Relaxed structures from a DFT study of Ca on Zr's site in ZrO2 (P21/c)

They can include metastable forms and reference structures, such as a clean host or a free molecule. Learned potentials proposed many of the starting structures, and made any amorphous part.

The perfect supercell (96 O and 48 Zr atoms), relaxed in HISS:
144
Lattice="-4.2917 -10.4497 -5.2508 4.2917 -10.4497 5.2508 -11.1685 5.2249 5.2802" pbc="T T T"
Zr -3.381 -10.235 -3.722
O -4.945 -9.109 -2.743
O -4.5 -11.791 -2.498
O -4.5 -6.566 -2.498
O -2.614 -14.769 -1.842
O -7.768 -9.544 -1.833
O -2.614 -9.544 -1.842
O -2.614 -4.319 -1.842
Zr -6.064 -10.665 -1.519
Zr -6.064 -5.44 -1.519
Zr -3.812 -13.277 -1.092
Zr -8.966 -8.052 -1.082
Zr -3.812 -8.052 -1.092
O -2.108 -17.381 -0.778
O -7.262 -12.156 -0.768
O -2.108 -12.156 -0.778
O -12.415 -6.931 -0.759
O -7.262 -6.931 -0.768
O -2.108 -6.931 -0.778
O -0.223 -19.628 -0.123
O -5.376 -14.403 -0.113
O -0.223 -14.403 -0.123
O -10.53 -9.178 -0.103
O -5.376 -9.178 -0.113
O -0.223 -9.178 -0.123
O -10.53 -3.954 -0.103
O -5.376 -3.954 -0.113
O -0.223 -3.954 -0.123
O -4.93 -11.721 0.132
O -10.084 -6.496 0.142
O -4.93 -6.496 0.132
O -3.045 -13.968 0.788
O -8.199 -8.743 0.798
O -3.045 -8.743 0.788
O -13.352 -3.518 0.807
O -8.199 -3.518 0.798
O -3.045 -3.518 0.788
Zr -1.341 -18.072 1.102
Zr -6.495 -12.847 1.111
Zr -1.341 -12.847 1.102
Zr -11.648 -7.622 1.121
Zr -6.495 -7.622 1.111
Zr -1.341 -7.622 1.102
Zr -11.648 -2.397 1.121
Zr -6.495 -2.397 1.111
Zr -1.341 -2.397 1.102
Zr -4.243 -15.459 1.539
Zr 0.91 -15.459 1.529
Zr -9.396 -10.235 1.548
Zr -4.243 -10.235 1.539
Zr 0.91 -10.235 1.529
Zr -9.396 -5.01 1.548
Zr -4.243 -5.01 1.539
Zr 0.91 -5.01 1.529
Zr -4.243 0.215 1.539
O -2.539 -16.581 1.852
O -7.692 -11.356 1.862
O -2.539 -11.356 1.852
O -12.846 -6.131 1.872
O -7.692 -6.131 1.862
O -2.539 -6.131 1.852
O -7.692 -0.906 1.862
O -2.539 -0.906 1.852
O -5.807 -14.333 2.518
O -0.654 -14.333 2.508
O -10.961 -9.109 2.527
O -5.807 -9.109 2.518
O -0.654 -9.109 2.508
O -10.961 -3.884 2.527
O -5.807 -3.884 2.518
O -0.654 -3.884 2.508
O -5.807 1.341 2.518
O -5.361 -17.016 2.763
O -10.515 -11.791 2.772
O -5.361 -11.791 2.763
O -0.208 -11.791 2.753
O -10.515 -6.566 2.772
O -5.361 -6.566 2.763
O -0.208 -6.566 2.753
O -10.515 -1.341 2.772
O -5.361 -1.341 2.763
O -8.63 -14.769 3.428
O -3.476 -14.769 3.418
O -8.63 -9.544 3.428
O -3.476 -9.544 3.418
O 1.677 -9.544 3.408
O -8.63 -4.319 3.428
O -3.476 -4.319 3.418
O -8.63 0.906 3.428
Zr -6.926 -15.89 3.742
Zr -6.926 -10.665 3.742
Zr -1.772 -10.665 3.732
Zr -6.926 -5.44 3.742
Zr -1.772 -5.44 3.732
Zr -6.926 -0.215 3.742
Zr -12.079 -10.665 3.751
Zr -12.079 -5.44 3.751
Zr -12.079 -0.215 3.751
Zr -9.827 -13.277 4.179
Zr -4.674 -13.277 4.169
Zr 0.48 -13.277 4.159
Zr -9.827 -8.052 4.179
Zr -4.674 -8.052 4.169
Zr 0.48 -8.052 4.159
Zr -9.827 -2.828 4.179
Zr -4.674 -2.828 4.169
Zr -9.827 2.397 4.179
O -8.123 -12.156 4.492
O -2.97 -12.156 4.483
O 2.184 -12.156 4.473
O -8.123 -6.931 4.492
O -2.97 -6.931 4.483
O -8.123 -1.706 4.492
O -6.238 -9.178 5.148
O -1.085 -9.178 5.138
O -6.238 -3.954 5.148
O -10.945 -11.721 5.403
O -5.792 -11.721 5.393
O -0.639 -11.721 5.383
O -10.945 -6.496 5.403
O -5.792 -6.496 5.393
O -0.639 -6.496 5.383
O -10.945 -1.271 5.403
O -5.792 -1.271 5.393
O -10.945 3.954 5.403
O -3.907 -8.743 6.048
O 1.246 -8.743 6.039
O -3.907 -3.518 6.048
O -9.06 -8.743 6.058
O -9.06 -3.518 6.058
O -9.06 1.706 6.058
Zr -7.356 -7.622 6.372
Zr -2.203 -7.622 6.362
Zr -7.356 -2.397 6.372
Zr -5.105 -10.235 6.799
Zr -5.105 -5.01 6.799
O -8.554 -11.356 7.123
O -8.554 -6.131 7.123
O -3.401 -6.131 7.113
O -8.554 -0.906 7.123
O -6.669 -9.109 7.778
O -6.669 -3.884 7.778
O -6.223 -6.566 8.023
Zr -7.787 -5.44 9.002

The perfect supercell (96 O and 48 Zr atoms), relaxed in r2SCAN:
144
Lattice="-4.2917 -10.4497 -5.2508 4.2917 -10.4497 5.2508 -11.1685 5.2249 5.2802" pbc="T T T"
Zr -3.388 -10.23 -3.726
O -4.963 -9.106 -2.737
O -4.482 -11.794 -2.504
O -4.482 -6.569 -2.504
O -2.634 -14.801 -1.808
O -7.788 -9.576 -1.798
O -2.634 -9.576 -1.808
O -2.634 -4.351 -1.808
Zr -6.057 -10.67 -1.515
Zr -6.057 -5.445 -1.515
Zr -3.819 -13.282 -1.096
Zr -8.972 -8.057 -1.086
Zr -3.819 -8.057 -1.096
O -2.088 -17.413 -0.812
O -7.242 -12.188 -0.803
O -2.088 -12.188 -0.812
O -12.395 -6.963 -0.793
O -7.242 -6.963 -0.803
O -2.088 -6.963 -0.812
O -0.24 -19.631 -0.116
O -5.394 -14.406 -0.106
O -0.24 -14.406 -0.116
O -10.547 -9.181 -0.096
O -5.394 -9.181 -0.106
O -0.24 -9.181 -0.116
O -10.547 -3.957 -0.096
O -5.394 -3.957 -0.106
O -0.24 -3.957 -0.116
O -4.913 -11.718 0.126
O -10.066 -6.493 0.136
O -4.913 -6.493 0.126
O -3.065 -13.936 0.822
O -8.218 -8.711 0.832
O -3.065 -8.711 0.822
O -13.372 -3.486 0.842
O -8.218 -3.486 0.832
O -3.065 -3.486 0.822
Zr -1.334 -18.067 1.106
Zr -6.488 -12.842 1.115
Zr -1.334 -12.842 1.106
Zr -11.641 -7.617 1.125
Zr -6.488 -7.617 1.115
Zr -1.334 -7.617 1.105
Zr -11.641 -2.392 1.125
Zr -6.488 -2.392 1.115
Zr -1.334 -2.392 1.105
Zr -4.25 -15.454 1.535
Zr 0.904 -15.454 1.525
Zr -9.403 -10.23 1.544
Zr -4.25 -10.23 1.535
Zr 0.904 -10.23 1.525
Zr -9.403 -5.005 1.544
Zr -4.25 -5.005 1.535
Zr 0.904 -5.005 1.525
Zr -4.25 0.22 1.535
O -2.519 -16.548 1.818
O -7.673 -11.324 1.828
O -2.519 -11.324 1.818
O -12.826 -6.099 1.838
O -7.673 -6.099 1.828
O -2.519 -6.099 1.818
O -7.673 -0.874 1.828
O -2.519 -0.874 1.818
O -5.825 -14.33 2.524
O -0.671 -14.33 2.514
O -10.978 -9.106 2.534
O -5.825 -9.106 2.524
O -0.671 -9.106 2.514
O -10.978 -3.881 2.534
O -5.825 -3.881 2.524
O -0.671 -3.881 2.514
O -5.825 1.344 2.524
O -0.191 -11.794 2.746
O -0.191 -6.569 2.746
O -5.344 -17.019 2.756
O -10.497 -11.794 2.766
O -5.344 -11.794 2.756
O -10.497 -6.569 2.766
O -5.344 -6.569 2.756
O -10.497 -1.344 2.766
O -5.344 -1.344 2.756
O 1.658 -9.576 3.443
O -8.649 -14.801 3.462
O -3.496 -14.801 3.452
O -8.649 -9.576 3.462
O -3.496 -9.576 3.452
O -8.649 -4.351 3.462
O -3.496 -4.351 3.452
O -8.649 0.874 3.462
Zr -6.919 -15.895 3.746
Zr -6.919 -10.67 3.746
Zr -1.765 -10.67 3.736
Zr -6.919 -5.445 3.746
Zr -1.765 -5.445 3.736
Zr -6.919 -0.22 3.746
Zr -12.072 -10.67 3.755
Zr -12.072 -5.445 3.755
Zr -12.072 -0.22 3.755
Zr -9.834 -13.282 4.175
Zr -4.681 -13.282 4.165
Zr 0.473 -13.282 4.155
Zr -9.834 -8.057 4.175
Zr -4.681 -8.057 4.165
Zr 0.473 -8.057 4.155
Zr -9.834 -2.833 4.175
Zr -4.681 -2.833 4.165
Zr -9.834 2.392 4.175
O -2.95 -12.188 4.448
O 2.203 -12.188 4.438
O -2.95 -6.963 4.448
O -8.104 -12.188 4.458
O -8.104 -6.963 4.458
O -8.104 -1.739 4.458
O -1.102 -9.181 5.145
O -6.255 -9.181 5.154
O -6.255 -3.957 5.154
O -10.928 -11.718 5.396
O -5.775 -11.718 5.386
O -0.621 -11.718 5.377
O -10.928 -6.493 5.396
O -5.775 -6.493 5.386
O -0.621 -6.493 5.377
O -10.928 -1.268 5.396
O -5.775 -1.268 5.386
O -10.928 3.957 5.396
O -9.08 -8.711 6.093
O -3.927 -8.711 6.083
O 1.227 -8.711 6.073
O -9.08 -3.486 6.093
O -3.927 -3.486 6.083
O -9.08 1.739 6.093
Zr -7.349 -7.617 6.376
Zr -2.196 -7.617 6.366
Zr -7.349 -2.392 6.376
Zr -5.112 -10.23 6.795
Zr -5.112 -5.005 6.795
O -8.534 -11.324 7.088
O -8.534 -6.099 7.088
O -3.381 -6.099 7.079
O -8.534 -0.874 7.088
O -6.686 -9.106 7.785
O -6.686 -3.881 7.785
O -6.206 -6.569 8.017
Zr -7.78 -5.445 9.006

A periodic cell (1 Ca, 96 O and 47 Zr atoms, charge -2), relaxed in HSE06:
144
Lattice="-4.2917 -10.4497 -5.2508 4.2917 -10.4497 5.2508 -11.1685 5.2249 5.2802" pbc="T T T"
Zr -3.375 -10.236 -3.727
O -4.949 -9.117 -2.744
O -4.504 -11.796 -2.495
O -4.499 -6.592 -2.5
O -2.591 -4.462 -1.881
O -2.599 -14.767 -1.835
O -2.616 -9.572 -1.829
O -7.776 -9.546 -1.809
Zr -6.068 -10.675 -1.523
Zr -6.027 -5.407 -1.507
Zr -3.818 -13.29 -1.098
Zr -3.813 -8.066 -1.096
Zr -8.951 -8.048 -1.085
O -2.103 -17.378 -0.783
O -7.262 -12.174 -0.783
O -2.108 -12.165 -0.789
O -12.385 -6.961 -0.784
O -2.079 -6.992 -0.804
O -7.247 -6.929 -0.773
O -0.214 -14.4 -0.154
O -0.227 -19.628 -0.117
O -5.397 -14.396 -0.116
O -10.517 -9.181 -0.113
O -5.388 -9.182 -0.118
O -0.221 -9.2 -0.121
O -10.539 -3.967 -0.113
O -0.208 -3.965 -0.118
O -5.503 -4.023 -0.015
O -4.94 -11.718 0.126
O -10.069 -6.492 0.141
O -4.891 -6.517 0.128
O -3.068 -13.965 0.788
O -8.202 -8.717 0.818
O -3.05 -8.75 0.797
O -13.347 -3.52 0.811
O -8.243 -3.48 0.826
O -3.008 -3.54 0.94
Zr -1.343 -18.06 1.112
Zr -6.493 -12.843 1.111
Zr -1.336 -12.844 1.112
Zr -11.635 -7.619 1.115
Zr -6.479 -7.601 1.106
Zr -1.343 -7.609 1.105
Zr -11.63 -2.403 1.116
Zr -6.479 -2.402 1.102
Zr -1.36 -2.389 1.096
Zr -4.239 -15.455 1.538
Zr -9.394 -10.224 1.538
Zr -4.256 -10.231 1.531
Zr 0.885 -10.243 1.531
Zr -9.394 -5 1.546
Zr -4.248 -4.972 1.528
Zr 0.906 -5.003 1.527
Zr -4.261 0.23 1.526
Zr 0.916 -15.448 1.551
O -2.559 -16.596 1.848
O -2.614 -11.387 1.845
O -7.683 -11.331 1.835
O -7.682 -6.108 1.849
O -12.819 -6.126 1.86
O -2.536 -6.141 1.852
O -7.693 -0.893 1.856
O -2.55 -0.88 1.855
O -0.74 -14.401 2.417
O -5.817 -14.335 2.511
O -10.954 -9.105 2.511
O -5.823 -9.106 2.515
O -0.667 -9.07 2.504
O -10.964 -3.89 2.528
O -0.635 -3.894 2.525
O -5.814 1.345 2.508
O -0.288 -11.685 2.638
O -5.818 -3.869 2.561
O -5.361 -17.023 2.761
O -10.503 -11.78 2.779
O -5.375 -11.799 2.761
O -10.497 -6.573 2.763
O -5.368 -6.575 2.767
O -0.191 -6.554 2.759
O -10.49 -1.356 2.765
O -5.358 -1.344 2.78
O -8.639 -14.796 3.448
O -3.497 -14.79 3.436
O -8.634 -9.563 3.439
O -3.495 -9.549 3.425
O 1.669 -9.544 3.411
O -8.637 -4.335 3.448
O -8.631 0.897 3.44
O -3.511 -4.368 3.486
Zr -6.922 -15.902 3.739
Zr -6.923 -10.672 3.742
Zr -1.779 -10.674 3.723
Zr -6.917 -5.443 3.747
Zr -1.776 -5.444 3.733
Zr -12.097 -0.223 3.73
Zr -6.924 -0.225 3.737
Zr -12.067 -10.669 3.76
Zr -12.069 -5.459 3.752
Ca 0.467 -13.229 4.15
Zr 0.478 -8.055 4.145
Zr -9.83 -13.281 4.179
Zr -4.677 -13.286 4.162
Zr -9.827 -8.059 4.171
Zr -4.682 -8.06 4.164
Zr -9.832 -2.835 4.185
Zr -4.684 -2.838 4.173
Zr -9.837 2.395 4.186
O -8.105 -12.188 4.452
O -2.984 -12.178 4.459
O 2.335 -12.107 4.525
O -8.108 -6.946 4.476
O -2.968 -6.95 4.471
O -8.116 -1.717 4.481
O -6.242 -9.182 5.144
O -1.096 -9.13 5.117
O -6.249 -3.959 5.162
O -10.941 -11.729 5.404
O -5.789 -11.716 5.385
O -0.742 -11.619 5.423
O -10.928 -6.508 5.37
O -5.787 -6.492 5.397
O -0.642 -6.476 5.381
O -10.934 -1.283 5.417
O -5.792 -1.269 5.401
O -10.824 3.957 5.424
O 1.24 -8.734 6.042
O -9.06 -8.727 6.064
O -3.915 -8.731 6.061
O -9.063 -3.499 6.071
O -3.924 -3.49 6.082
O -9.041 1.702 6.065
Zr -7.359 -7.61 6.379
Zr -2.198 -7.616 6.354
Zr -7.36 -2.389 6.379
Zr -5.104 -10.234 6.803
Zr -5.109 -5 6.801
O -8.521 -11.379 7.06
O -8.55 -6.118 7.108
O -3.392 -6.111 7.09
O -8.545 -0.896 7.117
O -6.665 -9.102 7.775
O -6.651 -3.855 7.776
O -6.21 -6.564 8.018
Zr -7.773 -5.447 9.02
